Relaxed surfaces of Zr5Sb3C (Pnma)

Miller indices refer to the conventional cell with roughly a = 11.3 Å, b = 8.8 Å, c = 7.7 Å. A slab's termination, or an adsorbate's site, needn't be the most stable one. Unless it was free, the lattice is the bulk crystal's, which may come from another functional.

A (210) slab (12 C, 36 Sb and 60 Zr atoms), relaxed in r2SCAN:
108
Lattice="7.954 0 0 0 20.9985 0 0 0 27.9522" pbc="T T F"
Sb 0.736 7.709 7.578
Sb 3.241 18.208 7.578
Sb 4.67 4.877 7.757
Sb 7.261 15.376 7.757
Zr 4.72 0.038 7.906
Zr 2.695 2.789 7.883
Zr 7.211 10.538 7.906
Zr 1.282 13.288 7.883
Sb 7.364 1.727 8.236
Zr 7.574 4.978 8.217
Sb 4.567 12.226 8.236
Zr 4.357 15.478 8.217
Zr 2.323 10.24 8.589
Zr 1.654 20.739 8.589
C 1.472 4.165 8.793
C 2.505 14.664 8.793
Zr 5.572 7.346 9.134
Zr 6.359 17.845 9.134
C 6.438 9.289 9.28
C 5.493 19.788 9.28
Zr 2.5 5.909 9.473
Zr 1.477 16.409 9.473
Sb 3.435 1.272 10.254
Zr 5.601 3.381 10.291
Sb 0.542 11.771 10.254
Zr 6.33 13.88 10.291
Zr 0.207 8.648 10.447
Zr 3.77 19.147 10.447
Zr 1.065 3.046 10.583
Sb 3.184 8.455 10.606
Zr 5.302 10.467 10.618
Zr 2.912 13.545 10.583
Sb 0.793 18.954 10.606
Zr 6.629 20.967 10.618
Sb 7.305 5.801 11.06
Sb 4.626 16.3 11.06
Sb 3.211 4.597 12.123
Sb 0.766 15.096 12.123
Zr 5.078 7.285 12.37
Zr 6.853 17.784 12.37
Zr 1.609 0.041 12.45
Zr 2.368 10.54 12.45
Sb 7.306 1.945 12.64
Sb 4.625 12.444 12.64
Zr 4.384 1.886 12.94
Zr 1.492 7.082 12.874
Zr 7.547 12.386 12.94
Zr 2.485 17.581 12.874
Sb 7.168 9.302 13.167
Sb 4.764 19.801 13.167
Zr 6.435 4.524 13.689
Zr 5.496 15.023 13.689
C 2.574 1.318 13.818
C 1.403 11.817 13.818
C 5.38 6.25 14.134
C 6.551 16.749 14.134
Zr 1.519 3.044 14.263
Zr 2.458 13.543 14.263
Sb 3.191 8.765 14.786
Sb 0.786 19.264 14.786
Zr 3.57 5.681 15.013
Zr 0.407 16.18 15.013
Zr 6.462 0.485 15.078
Zr 5.469 10.984 15.078
Sb 0.648 5.622 15.313
Sb 3.329 16.122 15.313
Zr 6.345 7.527 15.502
Zr 5.586 18.026 15.502
Zr 2.876 0.282 15.582
Zr 1.101 10.782 15.582
Sb 4.743 2.97 15.829
Sb 7.188 13.47 15.829
Sb 0.649 1.767 16.892
Sb 3.328 12.266 16.892
Zr 1.325 7.599 17.334
Sb 7.161 9.612 17.346
Zr 2.652 18.099 17.334
Sb 4.77 20.111 17.346
Zr 6.889 4.521 17.369
Zr 5.042 15.02 17.369
Zr 4.184 9.418 17.505
Zr 7.747 19.918 17.505
Zr 2.353 4.186 17.661
Sb 4.519 6.295 17.698
Zr 1.624 14.686 17.661
Sb 7.412 16.794 17.698
Zr 5.454 1.658 18.479
Zr 6.477 12.157 18.479
C 2.461 8.778 18.672
C 1.516 19.277 18.672
Zr 2.382 0.221 18.818
Zr 1.595 10.72 18.818
C 6.482 3.402 19.159
C 5.449 13.902 19.159
Zr 6.3 7.827 19.364
Zr 5.631 18.326 19.364
Zr 0.38 2.589 19.735
Sb 0.59 5.841 19.716
Zr 3.597 13.088 19.735
Sb 3.387 16.34 19.716
Zr 3.234 7.529 20.046
Zr 0.743 18.028 20.046
Zr 5.26 4.778 20.069
Zr 6.672 15.278 20.069
Sb 3.284 2.691 20.195
Sb 0.693 13.19 20.195
Sb 4.713 10.358 20.375
Sb 7.218 20.857 20.375

A (201) slab (12 C, 36 Sb and 60 Zr atoms), relaxed in r2SCAN with the first 60 atoms held:
108
Lattice="8.9136 0 0 0 19.3957 0 0 0 31.3467" pbc="T T F"
Zr 4.926 0.841 11.951
Zr 8.444 0.841 11.951
Zr 6.685 16.54 12.05
Zr 2.228 17.201 12.081
Sb 0.233 8.009 12.216
Sb 4.224 8.009 12.216
Zr 6.685 6.158 12.528
Sb 2.228 0.546 12.942
Sb 4.689 3.788 13.116
Sb 8.681 3.788 13.116
Zr 2.228 5.958 13.159
Zr 2.228 10.022 13.284
Zr 6.685 9.374 13.512
Zr 6.685 13.437 13.637
Sb 0.233 15.608 13.681
Sb 4.224 15.608 13.681
Sb 6.685 18.85 13.854
Zr 2.228 13.238 14.269
Sb 4.689 11.386 14.58
Sb 8.681 11.386 14.58
Zr 6.685 2.194 14.715
Zr 2.228 2.856 14.746
Zr 0.469 18.554 14.845
Zr 3.988 18.554 14.845
C 2.228 9.2 15.202
Sb 6.685 7.053 15.319
Zr 0.469 8.084 15.384
Zr 3.988 8.084 15.384
Zr 6.685 16.353 15.408
C 6.685 14.269 15.517
C 2.228 17.999 15.83
Zr 2.228 15.915 15.938
Zr 4.926 4.788 15.963
Zr 8.444 4.788 15.963
Sb 2.228 5.819 16.028
C 6.685 3.672 16.144
Zr 4.926 13.713 16.502
Zr 8.444 13.713 16.502
Zr 6.685 10.016 16.601
Zr 2.228 10.678 16.632
Sb 0.233 1.486 16.767
Sb 4.224 1.486 16.767
Zr 6.685 19.03 17.078
Sb 2.228 13.418 17.492
Sb 4.689 16.66 17.666
Sb 8.681 16.66 17.666
Zr 2.228 18.83 17.71
Zr 2.228 3.498 17.835
Zr 6.685 2.85 18.063
Zr 6.685 6.914 18.188
Sb 0.233 9.084 18.231
Sb 4.224 9.084 18.231
Sb 6.685 12.326 18.405
Zr 2.228 6.714 18.819
Sb 4.689 4.862 19.13
Sb 8.681 4.862 19.13
Zr 6.685 15.066 19.265
Zr 2.228 15.728 19.296
Zr 0.469 12.031 19.396
Zr 3.988 12.031 19.396
Zr 6.685 3.468 7.885
Sb 6.685 6.052 8.811
Zr 2.228 17.019 8.904
Zr 6.685 0.638 9.117
Sb 0.245 2.632 9.081
Sb 4.212 2.632 9.081
Zr 2.228 0.403 9.969
Sb 4.726 17.866 10.04
Sb 8.644 17.866 10.04
C 2.228 15.693 10.405
Zr 0.219 5.4 10.471
Zr 4.238 5.4 10.471
Zr 6.685 8.301 10.567
Sb 6.685 13.716 10.608
Zr 6.685 3.48 10.831
C 6.685 1.358 10.958
C 2.228 5.306 11.023
Zr 0.493 14.637 11.029
Zr 3.964 14.637 11.029
C 6.685 10.217 11.327
Sb 2.228 12.303 11.262
Zr 2.228 3.079 11.378
Zr 5.012 11.417 11.641
Zr 8.359 11.417 11.641
Zr 0.555 1.455 19.705
Zr 3.902 1.455 19.705
C 2.228 2.655 20.02
Zr 6.685 9.793 19.969
Sb 6.685 0.569 20.085
C 6.685 7.566 20.324
Zr 4.95 17.631 20.317
Zr 8.421 17.631 20.317
C 2.228 11.514 20.389
Zr 2.228 9.392 20.516
Sb 2.228 18.552 20.738
Zr 2.228 4.571 20.78
Zr 4.675 7.472 20.876
Zr 8.695 7.472 20.876
C 6.685 16.575 20.942
Sb 0.269 14.401 21.307
Sb 4.187 14.401 21.307
Zr 6.685 12.469 21.378
Zr 2.228 12.234 22.229
Sb 4.702 10.24 22.266
Sb 8.669 10.24 22.266
Zr 6.685 15.249 22.443
Sb 2.228 6.82 22.536
Zr 2.228 9.404 23.462

A (201) slab (20 C, 60 Sb and 100 Zr atoms), relaxed in r2SCAN with the first 60 atoms held:
180
Lattice="8.9136 0 0 0 19.3957 0 0 0 40.4477" pbc="T T F"
Zr 4.926 13.713 16.502
Zr 8.444 13.713 16.502
Zr 6.685 10.016 16.601
Zr 2.228 10.678 16.632
Sb 0.233 1.486 16.767
Sb 4.224 1.486 16.767
Zr 6.685 19.03 17.078
Sb 2.228 13.418 17.492
Sb 4.689 16.66 17.666
Sb 8.681 16.66 17.666
Zr 2.228 18.83 17.71
Zr 2.228 3.498 17.835
Zr 6.685 2.85 18.063
Zr 6.685 6.914 18.188
Sb 0.233 9.084 18.231
Sb 4.224 9.084 18.231
Sb 6.685 12.326 18.405
Zr 2.228 6.714 18.819
Sb 4.689 4.862 19.13
Sb 8.681 4.862 19.13
Zr 6.685 15.066 19.265
Zr 2.228 15.728 19.296
Zr 0.469 12.031 19.396
Zr 3.988 12.031 19.396
C 2.228 2.676 19.753
Sb 6.685 0.529 19.869
Zr 0.469 1.561 19.934
Zr 3.988 1.561 19.934
Zr 6.685 9.829 19.959
C 6.685 7.745 20.068
C 2.228 11.475 20.38
Zr 2.228 9.391 20.489
Zr 4.926 17.659 20.514
Zr 8.444 17.659 20.514
Sb 2.228 18.691 20.579
C 6.685 16.544 20.695
Zr 4.926 7.189 21.052
Zr 8.444 7.189 21.052
Zr 6.685 3.492 21.151
Zr 2.228 4.154 21.182
Sb 0.233 14.358 21.317
Sb 4.224 14.358 21.317
Zr 6.685 12.506 21.629
Sb 2.228 6.894 22.043
Sb 4.689 10.136 22.217
Sb 8.681 10.136 22.217
Zr 2.228 12.307 22.26
Zr 2.228 16.37 22.385
Zr 6.685 15.722 22.613
Zr 6.685 0.39 22.738
Sb 0.233 2.56 22.782
Sb 4.224 2.56 22.782
Sb 6.685 5.802 22.955
Zr 2.228 0.19 23.37
Sb 4.689 17.734 23.681
Sb 8.681 17.734 23.681
Zr 6.685 8.543 23.816
Zr 2.228 9.204 23.847
Zr 0.469 5.507 23.946
Zr 3.988 5.507 23.946
Zr 6.685 3.447 7.931
Sb 6.685 6.077 8.663
Zr 2.228 16.942 8.909
Sb 0.205 2.534 9.088
Sb 4.252 2.534 9.088
Zr 6.685 0.542 9.191
Zr 2.228 0.345 9.973
Sb 4.714 17.798 10.061
Sb 8.656 17.798 10.061
C 2.228 15.622 10.411
Zr 0.157 5.327 10.456
Zr 4.3 5.327 10.456
Sb 6.685 13.7 10.571
Zr 6.685 8.123 10.672
C 2.228 5.235 10.842
Zr 6.685 3.405 10.901
C 6.685 1.279 11.028
Zr 0.501 14.582 11.091
Zr 3.956 14.582 11.091
Sb 2.228 12.209 11.151
Zr 2.228 2.994 11.318
C 6.685 10.117 11.259
Zr 5.047 11.392 11.598
Zr 8.324 11.392 11.598
Zr 4.876 0.788 11.981
Zr 8.494 0.788 11.981
Zr 6.685 16.532 12.038
Zr 2.228 17.156 12.069
Sb 0.185 7.869 12.241
Sb 4.272 7.869 12.241
Zr 6.685 5.919 12.918
Sb 2.228 0.492 12.983
Zr 2.228 5.825 12.969
Sb 4.613 3.738 13.107
Sb 8.757 3.738 13.107
Zr 2.228 9.965 13.164
Zr 6.685 9.405 13.505
Zr 6.685 13.434 13.579
Sb 0.237 15.627 13.743
Sb 4.22 15.627 13.743
Sb 6.685 18.819 13.871
Zr 2.228 13.235 14.053
Sb 4.662 11.387 14.589
Sb 8.708 11.387 14.589
Zr 6.685 2.209 14.668
Zr 2.228 2.808 14.758
Zr 0.458 18.533 14.877
Zr 3.998 18.533 14.877
C 2.228 9.232 15.121
Sb 6.685 7.15 15.413
Zr 0.479 8.094 15.374
Zr 3.978 8.094 15.374
C 6.685 14.258 15.504
Zr 6.685 16.343 15.46
C 2.228 17.988 15.845
Sb 2.228 5.803 15.927
Zr 2.228 15.899 15.947
Zr 4.95 4.802 15.953
Zr 8.421 4.802 15.953
C 6.685 3.648 16.135
C 2.228 15.572 24.312
Zr 6.685 3.321 24.501
Sb 6.685 13.417 24.52
Zr 0.493 14.418 24.495
Zr 3.964 14.418 24.495
C 6.685 1.232 24.603
C 2.228 4.962 24.944
Zr 2.228 2.878 24.987
Sb 2.228 12.07 25.035
Zr 4.935 11.126 25.073
Zr 8.435 11.126 25.073
C 6.685 9.988 25.327
Zr 4.915 0.688 25.571
Zr 8.455 0.688 25.571
Zr 6.685 16.412 25.69
Zr 2.228 17.011 25.78
Sb 0.205 7.833 25.859
Sb 4.251 7.833 25.859
Zr 6.685 5.985 26.395
Sb 2.228 0.401 26.576
Sb 4.694 3.593 26.705
Sb 8.677 3.593 26.705
Zr 2.228 5.786 26.869
Zr 2.228 9.816 26.942
Zr 6.685 9.255 27.284
Sb 0.156 15.482 27.341
Sb 4.3 15.482 27.341
Zr 2.228 13.301 27.529
Zr 6.685 13.395 27.479
Sb 6.685 18.728 27.465
Sb 4.642 11.351 28.206
Sb 8.729 11.351 28.206
Zr 6.685 2.064 28.379
Zr 2.228 2.688 28.41
Zr 0.419 18.432 28.466
Zr 4.038 18.432 28.466
Zr 0.59 7.828 28.849
Zr 3.867 7.828 28.849
Zr 6.685 16.226 29.129
C 2.228 9.103 29.188
Sb 6.685 7.012 29.296
Zr 4.958 4.638 29.357
Zr 8.413 4.638 29.357
C 2.228 17.941 29.42
Zr 2.228 15.815 29.546
C 6.685 13.985 29.606
Zr 2.228 11.097 29.776
Sb 2.228 5.52 29.877
C 6.685 3.598 30.037
Zr 4.614 13.893 29.992
Zr 8.757 13.893 29.992
Sb 0.257 1.422 30.387
Sb 4.199 1.422 30.387
Zr 6.685 18.875 30.475
Zr 2.228 18.678 31.256
Sb 4.662 16.687 31.36
Sb 8.708 16.687 31.36
Zr 6.685 2.278 31.539
Sb 2.228 13.143 31.785
Zr 2.228 15.773 32.517

A (212) slab (16 C, 48 Sb and 80 Zr atoms), relaxed in r2SCAN with the first 58 atoms held:
144
Lattice="13.6526 0 0 -4.634 18.9632 0 0 0 27.5555" pbc="T T F"
Zr 3.65 18.242 11.645
Zr 5.369 4.029 11.672
Zr 4.242 11.65 11.701
C 4.642 16.403 11.735
Sb 2.524 9.075 11.819
Zr 0.882 11.699 11.836
C 9.525 11.738 11.945
Zr 2.508 2.269 11.978
Sb -0.363 2.304 12.074
Sb 10.176 4.93 12.097
Zr -0.311 5.192 12.125
Zr 9.329 13.772 12.392
Sb -1.157 14.034 12.42
Sb 9.381 16.66 12.443
Zr 6.511 16.694 12.539
C -0.506 7.225 12.572
Zr 8.137 7.264 12.68
Sb 6.495 9.888 12.698
C 4.377 2.56 12.782
Zr 4.777 7.313 12.816
Zr 3.65 14.934 12.845
Zr 5.369 0.722 12.872
Sb 2.524 5.322 13.18
Zr 11.218 7.497 13.321
Zr -1.492 16.977 13.318
Sb 1.729 17.052 13.526
Zr 8.115 2.849 13.577
Zr 9.329 10.464 13.591
Sb 10.176 0.303 13.775
Sb -1.157 10.281 13.781
Zr 13.342 0.12 13.964
Zr 0.904 7.735 13.978
Sb 2.656 12.494 14.03
Zr 11.454 3.087 14.234
Zr 5.877 12.57 14.238
Sb 6.495 5.261 14.376
Zr 4.242 3.27 14.74
Zr 3.65 9.862 14.684
Zr 0.735 14.613 14.711
C 4.642 8.023 14.773
Sb 2.524 0.695 14.858
Zr 0.882 3.319 14.875
C 9.525 3.359 14.983
Zr -2.126 12.852 15.017
Sb 8.656 12.887 15.113
Sb 5.542 15.513 15.136
Zr 8.708 15.775 15.164
Zr 9.329 5.392 15.43
Sb -1.157 5.654 15.458
Sb 9.381 8.28 15.481
Zr 6.511 8.315 15.577
C 8.512 17.808 15.611
Sb 6.495 1.509 15.736
Zr 3.503 17.848 15.719
C -0.257 13.144 15.821
Zr 3.65 6.554 15.883
Zr 0.735 11.305 15.91
Zr 0.143 17.897 15.854
Zr 12.434 0.518 7.778
Sb 7.318 10.283 7.792
Sb -3.607 17.245 7.833
Zr -0.543 17.248 8.139
Sb 10.905 3.003 8.365
Zr 2.398 1.009 8.53
C 9.312 6.044 8.541
Zr 10.262 10.58 8.451
C 0.368 1.371 8.617
Sb -0.535 10.514 8.614
Sb 2.444 17.584 8.625
Zr 5.522 12.441 8.8
Zr 9.019 0.753 8.851
Zr 8.28 7.754 8.929
Sb 10.066 13.346 9.096
Sb 0.377 6.179 9.195
C -0.513 15.529 9.229
Zr 5.358 0.967 9.395
Zr 0.077 3.297 9.43
Sb 3.448 3.519 9.353
Zr 2.219 10.8 9.388
Zr -0.54 13.408 9.419
Zr 11.141 5.85 9.509
C 4.319 10.982 9.491
Zr 8.446 4.505 9.719
Zr 8.148 15.67 9.779
Zr 4.694 15.78 9.765
Sb 6.487 18.147 9.892
Zr 5.389 9.229 10
Sb 2.503 13.713 10.114
Sb 6.175 6.409 10.247
Zr -2.455 15.807 10.273
Zr 2.95 6.32 10.487
Zr -4.364 18.876 10.473
Zr 8.072 11.23 10.564
Sb 10.256 8.655 10.755
Zr 0.86 16.134 10.804
Sb 7.462 2.025 10.93
Zr -0.271 8.453 10.855
Sb -1.252 18.539 10.879
Zr 10.561 1.92 11.23
Zr -2.211 11.388 11.22
Sb 6.467 13.679 11.347
Sb -2.082 15.867 16.209
Zr -1.542 8.663 16.325
Zr 6.596 18.159 16.335
Sb 1.557 8.558 16.626
Zr 9.289 2.13 16.701
Sb 5.637 11.007 16.676
Sb 12.415 1.929 16.8
Zr 3.525 13.412 16.751
Zr -3.687 18.317 16.991
Zr 6.069 4.264 17.068
Zr 8.749 10.671 17.082
Sb 2.843 4.175 17.309
Zr 6.84 13.74 17.282
Sb 1.882 15.834 17.442
Zr 3.63 1.354 17.555
Sb -2.102 11.399 17.663
Zr 0.573 6.078 17.837
Zr -0.309 13.767 17.79
Zr 9.889 13.877 17.777
Zr 11.531 4.734 18.047
Zr 8.942 7.287 18.125
Zr 4.925 16.139 18.137
C 0.066 18.564 18.065
Sb 5.571 7.064 18.203
Zr 3.661 9.617 18.16
Zr 2.166 18.746 18.168
C 4.897 14.018 18.326
Sb 8.642 4.404 18.36
Sb 7.971 16.201 18.459
Zr 0.738 2.83 18.626
Zr 0 9.83 18.705
Zr -1.138 17.106 18.756
Sb 9.554 0.07 18.942
C 8.65 9.212 18.938
Sb 1.941 11.963 18.93
C -0.293 4.54 19.015
Zr 6.621 9.575 19.025
Zr 12.409 0.004 19.105
Sb 11.766 7.58 19.19
Zr 4.927 12.299 19.417
Sb 7.992 12.302 19.723
Sb 1.701 0.301 19.763
Zr 10.238 10.065 19.777

A (101) slab (8 C, 24 Sb and 40 Zr atoms), relaxed in r2SCAN with the first 30 atoms held:
72
Lattice="8.9136 0 0 0 13.6526 0 0 0 27.7658" pbc="T T F"
Zr 0.469 8.284 11.613
Zr 3.988 8.284 11.613
Sb 2.228 0.363 11.824
Sb 6.685 7.29 11.896
Zr 2.228 11.145 11.926
Zr 6.685 10.511 12.117
Zr 2.228 3.142 12.754
Zr 6.685 2.508 12.946
Sb 2.228 6.363 12.976
Sb 6.685 13.29 13.048
Zr 4.926 5.369 13.258
Zr 8.444 5.369 13.258
C 6.685 4.377 13.801
Sb 0.233 10.176 13.965
Sb 4.224 10.176 13.965
Zr 0.469 13.342 14.08
Zr 3.988 13.342 14.08
Zr 6.685 8.115 14.647
Sb 0.233 2.524 15.117
Sb 4.224 2.524 15.117
C 2.228 13.146 15.194
Zr 2.228 8.137 15.309
Zr 6.685 11.454 15.345
Zr 2.228 4.777 15.453
Zr 6.685 4.242 15.884
Zr 6.685 0.882 16.027
Zr 2.228 11.218 15.991
C 6.685 9.525 16.143
Sb 4.689 6.495 16.22
Sb 8.681 6.495 16.22
Sb 0.134 1.1 7.578
Sb 4.323 1.1 7.578
Zr 0.225 4.116 7.971
Zr 4.231 4.116 7.971
Zr 6.685 12.79 8.19
C 2.228 4.14 8.423
Sb 0.044 7.094 8.672
Sb 4.413 7.094 8.672
Zr 2.228 9.254 8.976
Zr 2.228 12.832 9.019
Zr 6.685 2.35 9.072
Zr 2.228 2.2 9.523
Zr 6.685 8.911 9.495
C 6.685 0.34 9.734
Sb 4.626 11.084 9.677
Sb 8.745 11.084 9.677
Zr 6.685 5.397 9.844
Zr 2.228 5.578 10.085
Zr 4.875 0.24 10.792
Zr 8.495 0.24 10.792
Sb 4.623 3.449 10.937
Sb 8.748 3.449 10.937
C 2.228 9.263 10.959
Zr 2.228 0.934 16.713
Zr 4.931 9.28 17.329
Zr 8.439 9.28 17.329
Sb 4.651 12.512 17.261
Sb 8.719 12.512 17.261
C 2.228 4.728 17.688
Zr 0.512 3.571 17.926
Zr 3.945 3.571 17.926
Zr 2.228 6.772 17.998
Zr 6.685 6.174 18.304
Sb 2.228 9.547 18.63
Sb 6.685 3.092 18.765
Zr 2.228 12.389 18.942
Zr 6.685 11.582 19.101
Zr 5.058 0.766 19.398
Zr 8.313 0.766 19.398
Sb 2.228 1.68 19.647
Sb 6.685 8.702 19.657
C 6.685 13.337 20.187

A (211) slab (12 C, 36 Sb and 60 Zr atoms), relaxed in r2SCAN with the first 44 atoms held:
108
Lattice="11.9465 0 0 -1.3549 16.2484 0 0 0 28.7596" pbc="T T F"
Sb 9.812 0.74 11.746
Zr -0.017 9.661 11.882
Sb 2.003 3.216 11.996
Zr -0.389 12.999 12.194
Zr 10.981 3.249 12.513
Sb 8.589 13.032 12.711
Zr 10.609 6.587 12.825
Sb 0.78 15.509 12.96
Sb 1.457 7.469 13.051
Zr 6.501 15.282 13.131
Zr 5.007 3.848 13.154
Sb 7.976 4.362 13.221
C 5.322 13.563 13.227
Zr 7.179 7.284 13.265
Sb 5.594 9.945 13.3
Zr 3.331 14.198 13.304
C 11.243 4.842 13.786
Zr 9.931 15.675 13.855
Zr 8.56 10.222 14.142
Sb 5.675 0.822 14.234
Zr 2.587 10.27 14.193
Zr 4.009 7.037 14.335
Zr 1.287 4.876 14.424
Sb -0.379 11.091 14.526
Zr 2.709 1.643 14.567
Zr 8.682 1.691 14.618
Zr 5.956 12.487 14.904
C 5.999 7.072 14.974
Sb 11.648 1.968 15.459
Zr 10.063 4.629 15.494
Sb 9.266 7.551 15.538
Zr 0.61 13.964 15.455
C 10.565 14.598 15.532
Zr 0.288 8.065 15.606
Zr 9.386 12.879 15.629
Sb 3.839 4.444 15.709
Sb 3.161 12.653 15.799
Zr 6.634 5.326 15.935
Sb 7.298 15.129 16.049
Zr 6.262 8.664 16.247
Zr 4.33 15.162 16.566
Sb 3.293 8.697 16.764
Zr 5.313 2.252 16.878
Sb 7.43 11.173 17.013
Zr 0.825 0.241 7.75
C 11.739 1.715 8.671
Sb 7.321 3.496 8.724
Sb 3.252 1.16 8.783
Zr 3.78 7.307 8.792
Sb 6.784 11.905 8.859
Zr 3.982 10.918 8.986
Sb 1.384 8.904 9.082
Zr 1.171 3.325 9.237
Sb -1.154 14.12 9.236
Zr 0.712 11.762 9.339
Zr 9.982 2.633 9.462
C 4.671 9.042 9.46
Zr 4.678 3.82 9.781
Sb 11.074 5.252 10.121
Zr 1.87 14.613 10.226
Zr 7.907 14.454 10.29
Zr 9.207 11.442 10.432
Sb 4.939 15.401 10.44
Zr 6.495 9.313 10.512
Zr 0.631 0.603 10.64
Zr 8.142 5.643 10.649
Zr 2.033 5.943 10.81
C -0.632 11.371 10.809
Zr 7.26 2.046 11.333
Sb 5.095 6.305 11.349
Sb 9.194 8.647 11.349
C 5.261 2.715 11.379
Zr 3.444 8.975 11.417
Sb 2.66 11.914 11.514
Zr 4.165 0.917 11.618
Zr 5.667 12.345 11.575
Zr 1.131 10.996 17.141
Sb 2.636 0 17.245
Zr 10.221 15.816 17.185
Zr 1.852 2.938 17.343
Sb 8.048 3.266 17.41
Sb 0.201 5.608 17.41
C 0.034 9.199 17.381
Zr 9.983 9.867 17.427
Zr 3.263 5.97 17.95
C 5.928 0.542 17.951
Zr 9.1 6.27 18.111
Zr 4.665 11.31 18.119
Zr 10.747 2.6 18.248
Zr 8.035 0.471 18.327
Sb -0.998 12.761 18.32
Zr 2.071 13.548 18.534
Zr 7.981 13.708 18.47
Sb 6.168 6.661 18.639
Zr 0.618 8.093 18.978
C 0.624 2.871 19.3
Zr 7.26 9.28 19.298
Zr 4.584 0.151 19.42
Zr 4.125 8.588 19.523
Sb 5.095 14.041 19.524
Sb 3.912 3.009 19.677
Zr 1.314 0.995 19.773
Sb 10.458 0.008 19.901
Zr 1.516 4.606 19.968
Sb 9.921 8.417 20.036
Sb 2.044 10.754 19.977
C 5.504 10.198 20.089
Zr 4.471 11.672 21.01

A (201) slab (12 C, 36 Sb and 60 Zr atoms), relaxed in r2SCAN with the first 46 atoms held:
108
Lattice="8.9136 0 0 0 19.3957 0 0 0 28.8793" pbc="T T F"
Sb 2.228 0.546 11.708
Sb 4.689 3.788 11.882
Sb 8.681 3.788 11.882
Zr 2.228 5.958 11.925
Zr 2.228 10.022 12.05
Zr 6.685 9.374 12.278
Zr 6.685 13.437 12.403
Sb 0.233 15.608 12.447
Sb 4.224 15.608 12.447
Sb 6.685 18.85 12.621
Zr 2.228 13.238 13.035
Sb 4.689 11.386 13.346
Sb 8.681 11.386 13.346
Zr 6.685 2.194 13.481
Zr 2.228 2.856 13.512
Zr 0.469 18.554 13.611
Zr 3.988 18.554 13.611
C 2.228 9.2 13.969
Sb 6.685 7.053 14.085
Zr 0.469 8.084 14.15
Zr 3.988 8.084 14.15
Zr 6.685 16.353 14.175
C 6.685 14.269 14.283
C 2.228 17.999 14.596
Zr 4.926 4.788 14.729
Zr 8.444 4.788 14.729
Zr 2.228 15.915 14.705
Sb 2.228 5.819 14.794
C 6.685 3.672 14.911
Zr 4.926 13.713 15.268
Zr 8.444 13.713 15.268
Zr 6.685 10.016 15.367
Zr 2.228 10.678 15.398
Sb 0.233 1.486 15.533
Sb 4.224 1.486 15.533
Zr 6.685 19.03 15.844
Sb 2.228 13.418 16.259
Sb 4.689 16.66 16.432
Sb 8.681 16.66 16.432
Zr 2.228 18.83 16.476
Zr 2.228 3.498 16.601
Zr 6.685 2.85 16.829
Zr 6.685 6.914 16.954
Sb 0.233 9.084 16.997
Sb 4.224 9.084 16.997
Sb 6.685 12.326 17.171
Zr 2.228 17.012 7.631
Zr 6.685 0.685 7.915
Sb 6.685 5.911 7.948
Sb 0.188 2.615 7.967
Sb 4.269 2.615 7.967
Zr 2.228 0.387 8.696
Sb 4.721 17.885 8.787
Sb 8.65 17.885 8.787
Zr 0.4 5.655 9.109
Zr 4.057 5.655 9.109
C 2.228 15.674 9.127
Zr 6.685 8.444 9.221
Zr 2.228 9.172 9.254
Sb 6.685 13.681 9.372
Zr 6.685 3.463 9.645
C 6.685 1.36 9.751
Zr 0.488 14.643 9.774
Zr 3.969 14.643 9.774
C 2.228 5.15 9.946
Sb 2.228 12.25 9.853
Zr 2.228 3.038 10.149
C 6.685 10.227 10.201
Zr 4.94 11.356 10.367
Zr 8.43 11.356 10.367
Zr 4.899 0.835 10.732
Zr 8.471 0.835 10.732
Zr 6.685 16.559 10.752
Zr 2.228 17.213 10.785
Sb 0.211 7.999 10.999
Sb 4.246 7.999 10.999
Zr 6.685 6.114 11.358
Zr 2.228 6.758 17.521
Sb 4.667 4.872 17.88
Sb 8.703 4.872 17.88
Zr 0.443 12.037 18.147
Zr 4.014 12.037 18.147
Zr 6.685 15.055 18.094
Zr 2.228 15.709 18.127
Zr 0.483 1.516 18.513
Zr 3.973 1.516 18.513
C 2.228 2.645 18.678
Zr 6.685 9.834 18.73
C 6.685 7.722 18.934
Sb 6.685 0.622 19.026
C 2.228 11.512 19.128
Zr 4.944 17.625 19.105
Zr 8.426 17.625 19.105
Zr 2.228 9.409 19.234
Sb 2.228 18.587 19.508
Zr 6.685 3.7 19.625
Zr 2.228 4.428 19.658
Zr 4.857 7.217 19.771
Zr 8.513 7.217 19.771
C 6.685 16.594 19.752
Sb 0.264 14.383 20.092
Sb 4.193 14.383 20.092
Zr 6.685 12.485 20.183
Sb 2.228 6.961 20.932
Sb 4.645 10.257 20.912
Sb 8.725 10.257 20.912
Zr 2.228 12.187 20.964
Zr 6.685 15.256 21.248

A (100) slab (4 C, 12 Sb and 20 Zr atoms), relaxed in r2SCAN with the first 15 atoms held:
36
Lattice="7.954 0 0 0 8.9136 0 0 0 25.3562" pbc="T T F"
Zr 3.646 6.685 11.021
Sb 7.245 2.228 11.051
Zr 4.308 2.228 11.205
Sb 0.709 6.685 11.175
Zr 1.518 0.469 11.818
Zr 1.518 3.988 11.818
C 2.537 2.228 12.308
Sb 4.686 4.689 13.048
Sb 4.686 8.681 13.048
Zr 6.907 6.685 13.448
Zr 6.383 2.228 13.852
Zr 2.406 6.685 13.922
Zr 2.93 2.228 14.326
Sb 0.709 0.233 14.726
Sb 0.709 4.224 14.726
Sb 7.309 4.553 7.561
Sb 7.309 8.817 7.561
Zr 5.259 6.685 7.897
Zr 5.69 2.228 8.511
Zr 1.188 6.685 8.483
Zr 0.924 2.228 8.739
Sb 3.241 0.215 9.057
Sb 3.241 4.242 9.057
C 5.397 6.685 9.849
Zr 6.429 4.92 10.45
Zr 6.429 8.45 10.45
C 6.496 6.685 15.62
Zr 5.352 4.932 15.817
Zr 5.352 8.438 15.817
Zr 0.464 6.685 16.395
Zr 7.668 2.228 16.619
Sb 4.767 2.228 16.801
Sb 3.312 6.685 17.016
Zr 2.381 0.627 17.196
Zr 2.381 3.829 17.196
C 1.286 2.228 17.968
